Relaxed structures from a DFT study of a free-standing (100) film of 6 cation layers cut from rutile (P42/mnm) TiO2; 2×2 cell, with 8 H2O taken up on each face per 54 Å² cell

They can include metastable forms, forms that only their symmetry keeps from distorting, and reference structures, such as a clean host or a free molecule. Many lattices were held, and may come from another functional. Learned potentials proposed many of the starting structures, and made any amorphous part.

A film (32 H, 64 O and 24 Ti atoms), relaxed in r2SCAN+rVV10:
120
Lattice="5.9013 0 0 0 9.1678 0 0 0 34.1" pbc="T T F"
H 0.677 0.188 7.022
H 1.631 6.195 7.014
H 4.572 6.263 7.029
H 3.696 0.119 7.081
O 2.532 6.424 7.285
O 5.468 6.498 7.314
H 2.555 7.414 7.322
O 5.71 0.015 7.413
H 5.489 7.489 7.359
O 2.788 9.108 7.376
H 2.76 0.344 8.266
H 5.746 0.47 8.297
H 2.8 6.021 8.869
H 5.702 6.092 8.875
H 4.042 1.634 9.727
O 5.746 1.292 9.775
O 3.073 1.398 9.772
H 0.34 2.125 9.829
O 0.03 6.066 9.847
H 2.566 2.228 9.901
O 2.952 6.096 9.852
H 0.578 6.855 10.043
H 2.4 6.866 10.123
H 4.383 7.365 10.267
O 1.498 3.691 10.426
O 4.431 3.842 10.37
O 4.405 8.333 10.383
O 1.503 8.295 10.474
Ti 0.016 4.489 11.245
Ti 0.085 0.051 11.251
Ti 2.971 4.515 11.271
Ti 2.926 9.165 11.455
O 1.47 1.031 12.125
O 1.477 5.593 12.13
O 4.418 0.975 12.195
O 4.422 5.566 12.188
O 2.958 3.253 12.714
O 5.897 3.251 12.706
O 2.959 7.849 12.732
O 5.891 7.832 12.711
Ti 4.467 6.829 13.548
Ti 4.431 2.294 13.586
Ti 1.461 6.807 13.564
Ti 1.487 2.376 13.664
O 0.013 1.434 14.477
O 2.937 1.433 14.474
O 0.01 6.005 14.491
O 2.94 6.006 14.489
O 1.471 3.725 15.006
O 4.43 3.723 15.018
O 1.474 8.312 15.005
O 4.427 8.311 15.015
Ti 0.006 0.012 15.852
Ti 2.953 4.624 15.933
Ti 2.955 9.143 15.882
Ti 5.883 4.569 15.953
O 1.473 0.945 16.784
O 4.426 0.952 16.778
O 1.477 5.535 16.796
O 4.424 5.541 16.791
O 2.947 3.244 17.301
O 0.001 3.251 17.31
O 2.952 7.822 17.301
O 5.898 7.827 17.306
Ti 1.485 2.255 18.181
Ti 4.42 2.251 18.183
Ti 1.464 6.936 18.193
Ti 4.456 6.906 18.188
O 2.951 1.434 19.085
O 5.9 1.433 19.074
O 2.954 6.021 19.087
O 5.896 6.02 19.077
O 1.484 3.72 19.619
O 4.413 3.724 19.615
O 1.486 8.304 19.602
O 4.414 8.302 19.602
Ti 2.947 4.653 20.409
Ti 5.893 4.557 20.5
Ti 2.961 9.116 20.54
Ti 5.859 9.154 20.556
O 1.468 0.98 21.366
O 4.433 0.963 21.384
O 1.465 5.541 21.375
O 4.429 5.541 21.382
O 0.004 3.264 21.912
O 0.002 7.866 21.893
O 2.957 3.323 21.976
O 2.945 7.891 21.955
Ti 1.51 2.295 22.657
Ti 1.45 6.797 22.799
Ti 4.408 6.777 22.835
Ti 4.348 2.362 22.858
O 2.923 1.425 23.628
O 0.021 1.463 23.721
O 2.926 5.984 23.659
O 5.892 6.132 23.71
H 0.044 0.495 23.847
H 2.024 9.149 23.968
H 3.846 9.147 24.048
H 1.874 4.531 24.187
O 1.465 8.383 24.235
O 4.395 8.358 24.239
O 4.573 3.598 24.328
O 1.361 3.705 24.324
H 4.082 4.434 24.269
H 0.396 3.952 24.369
H 1.62 8.302 25.215
H 4.622 8.379 25.21
H 1.668 2.642 25.836
H 4.579 2.77 25.813
H 4.838 0.611 26.738
O 1.639 2.235 26.724
O 4.617 2.312 26.694
H 1.871 0.535 26.77
O 1.893 8.713 26.808
O 4.859 8.789 26.779
H 0.731 2.413 27.02
H 3.749 2.48 27.086
H 2.794 8.483 27.078
H 5.755 8.553 27.062

A film (32 H, 64 O and 24 Ti atoms), relaxed in r2SCAN+rVV10:
120
Lattice="5.9013 0 0 0 9.1678 0 0 0 34.2" pbc="T T F"
H 2.539 5.047 6.993
H 5.311 4.941 7.114
H 4.582 1.908 7.332
H 1.661 1.964 7.297
O 0.328 4.904 7.436
O 0.753 2.198 7.544
H 0.687 3.176 7.474
O 3.354 4.843 7.47
O 3.675 2.151 7.568
H 3.643 3.137 7.56
H 0.265 5.397 8.282
H 3.243 5.293 8.358
H 0.297 1.629 9.117
H 3.256 1.613 9.128
H 1.396 4.03 9.503
O 5.701 1.453 9.948
O 3.044 5.905 9.854
O 5.851 6.079 9.897
H 4.91 6.377 9.862
O 2.763 1.419 9.962
H 2.557 6.737 9.96
H 0.486 6.891 10.1
H 2.207 2.199 10.186
H 5.193 2.267 10.171
O 1.468 3.739 10.421
O 4.488 3.814 10.547
O 1.385 8.278 10.556
O 4.351 8.356 10.554
Ti 3.084 4.663 11.336
Ti 2.904 9.072 11.373
Ti 5.836 9.11 11.405
Ti 5.886 4.612 11.576
O 1.485 5.613 12.236
O 1.425 1 12.277
O 4.391 1.011 12.292
O 4.437 5.593 12.302
O 0.005 3.285 12.827
O 2.91 3.264 12.784
O 2.929 7.851 12.848
O 5.857 7.85 12.844
Ti 1.493 2.266 13.63
Ti 4.366 2.269 13.667
Ti 1.47 6.881 13.694
Ti 4.415 6.949 13.816
O 2.935 1.447 14.592
O 5.871 1.447 14.597
O 2.922 6.026 14.594
O 5.888 6.027 14.597
O 1.453 3.73 15.124
O 4.406 3.745 15.109
O 1.452 8.334 15.125
O 4.405 8.323 15.137
Ti 5.899 0.106 15.975
Ti 5.888 4.546 16.004
Ti 2.915 4.568 16.032
Ti 2.908 0.009 16.063
O 1.455 0.965 16.9
O 4.404 0.963 16.903
O 1.46 5.545 16.902
O 4.399 5.549 16.898
O 2.932 3.248 17.42
O 5.878 3.255 17.427
O 2.931 7.841 17.412
O 5.878 7.84 17.417
Ti 4.433 6.881 18.238
Ti 4.407 2.292 18.311
Ti 1.415 6.911 18.292
Ti 1.456 2.305 18.367
O 2.929 1.446 19.203
O 5.883 1.444 19.191
O 2.931 6.027 19.201
O 5.878 6.024 19.187
O 1.465 3.733 19.734
O 4.393 3.736 19.734
O 1.465 8.306 19.717
O 4.393 8.304 19.718
Ti 2.935 4.694 20.531
Ti 5.868 4.572 20.64
Ti 2.943 9.105 20.637
Ti 5.835 9.136 20.664
O 1.446 0.982 21.478
O 4.416 0.966 21.497
O 1.444 5.55 21.496
O 4.41 5.553 21.501
O 5.887 3.272 22.018
O 5.884 7.868 22.019
O 2.935 3.327 22.086
O 2.924 7.895 22.079
Ti 1.495 2.285 22.767
Ti 1.431 6.811 22.926
Ti 4.326 2.359 22.952
Ti 4.386 6.795 22.971
O 2.904 1.424 23.738
O 0 1.465 23.83
O 2.907 5.99 23.779
O 5.871 6.142 23.836
H 0.018 0.497 23.946
H 2.001 9.155 24.096
H 3.824 9.16 24.167
H 1.84 4.528 24.304
O 4.558 3.594 24.432
O 1.333 3.699 24.436
H 4.064 4.428 24.377
O 1.447 8.387 24.364
O 4.369 8.369 24.364
H 0.364 3.936 24.48
H 1.603 8.307 25.344
H 4.607 8.398 25.334
H 1.648 2.647 25.947
H 4.564 2.774 25.914
H 4.825 0.628 26.848
O 1.622 2.243 26.837
O 4.6 2.321 26.799
H 1.857 0.545 26.895
O 1.878 8.723 26.938
O 4.848 8.805 26.89
H 0.715 2.422 27.133
H 3.731 2.492 27.189
H 2.781 8.494 27.207
H 5.744 8.57 27.177

A film (32 H, 64 O and 24 Ti atoms), relaxed in r2SCAN+rVV10:
120
Lattice="5.9013 0 0 0 9.1678 0 0 0 34" pbc="T T F"
H 1.305 1.607 7.008
H 4.264 1.677 7.027
H 2.25 4.769 7.006
H 5.143 4.707 7.076
O 0.403 1.836 7.277
O 3.367 1.914 7.311
H 0.381 2.825 7.318
H 3.347 2.904 7.352
O 0.148 4.527 7.374
O 3.122 4.606 7.393
H 0.177 4.935 8.262
H 3.087 5.07 8.27
H 0.134 1.427 8.875
H 3.133 1.508 8.885
H 4.824 6.267 9.724
O 3.078 5.908 9.756
O 5.783 6.008 9.769
H 2.591 6.747 9.816
O 2.913 1.492 9.857
O 5.883 1.512 9.855
H 0.402 6.829 9.909
H 2.36 2.278 10.047
H 0.538 2.279 10.118
H 4.452 2.796 10.241
O 4.435 3.764 10.366
O 1.444 8.282 10.433
O 4.408 8.43 10.381
O 1.44 3.725 10.459
Ti 2.86 4.676 11.216
Ti 2.924 9.074 11.259
Ti 5.866 9.097 11.295
Ti 0.02 4.589 11.439
O 1.459 1.022 12.136
O 1.473 5.62 12.114
O 4.424 0.996 12.199
O 4.418 5.562 12.175
O 2.946 3.261 12.706
O 5.884 3.279 12.723
O 2.945 7.839 12.711
O 5.883 7.835 12.714
Ti 1.501 2.258 13.541
Ti 4.368 2.285 13.541
Ti 4.408 6.854 13.594
Ti 1.463 6.946 13.681
O 0.001 1.435 14.49
O 2.929 1.432 14.483
O 0 6.015 14.474
O 2.929 6.017 14.474
O 1.463 3.727 15.005
O 4.418 3.727 15.016
O 1.465 8.314 15.004
O 4.417 8.314 15.011
Ti 5.871 0.097 15.846
Ti 2.957 0.004 15.942
Ti 5.89 4.532 15.895
Ti 2.92 4.565 15.932
O 1.467 0.944 16.789
O 4.415 0.949 16.784
O 1.473 5.536 16.792
O 4.411 5.542 16.783
O 2.943 3.233 17.306
O 5.889 3.239 17.314
O 2.941 7.829 17.295
O 5.891 7.828 17.302
Ti 4.449 6.869 18.134
Ti 1.464 2.259 18.215
Ti 4.414 2.3 18.231
Ti 1.429 6.93 18.173
O 2.941 1.434 19.091
O 5.89 1.429 19.08
O 2.945 6.016 19.085
O 5.888 6.012 19.073
O 1.475 3.72 19.612
O 4.403 3.72 19.611
O 1.477 8.296 19.602
O 4.404 8.292 19.604
Ti 2.931 4.685 20.4
Ti 5.889 4.56 20.511
Ti 2.956 9.097 20.535
Ti 5.839 9.132 20.557
O 4.425 0.945 21.389
O 1.453 0.962 21.383
O 1.456 5.53 21.375
O 4.421 5.529 21.383
O 5.893 3.244 21.891
O 0 7.852 21.907
O 2.934 3.304 21.96
O 2.942 7.874 21.96
Ti 1.509 2.28 22.662
Ti 4.34 2.401 22.848
Ti 1.443 6.794 22.814
Ti 4.399 6.77 22.837
O -0.001 1.444 23.749
O 2.909 1.423 23.652
O 2.921 5.977 23.663
O 5.886 6.123 23.716
H 5.886 0.469 23.776
H 2.017 9.127 23.977
H 3.858 9.125 24.141
H 4.04 4.437 24.247
H 1.852 4.501 24.189
O 4.538 3.604 24.274
O 1.335 3.679 24.307
O 4.417 8.332 24.259
O 1.482 8.35 24.26
H 0.38 3.94 24.379
H 1.77 8.167 25.2
H 4.729 8.259 25.21
H 2.665 1.925 25.48
H 5.646 1.877 25.541
O 2.576 1.816 26.447
O 5.542 1.837 26.514
H 1.718 2.219 26.653
H 4.689 2.268 26.673
H 2.342 0.133 26.769
H 5.297 0.172 26.807
O 2.202 8.32 26.778
O 5.15 8.359 26.769
H 0.12 7.984 26.964
H 3.075 7.961 26.994
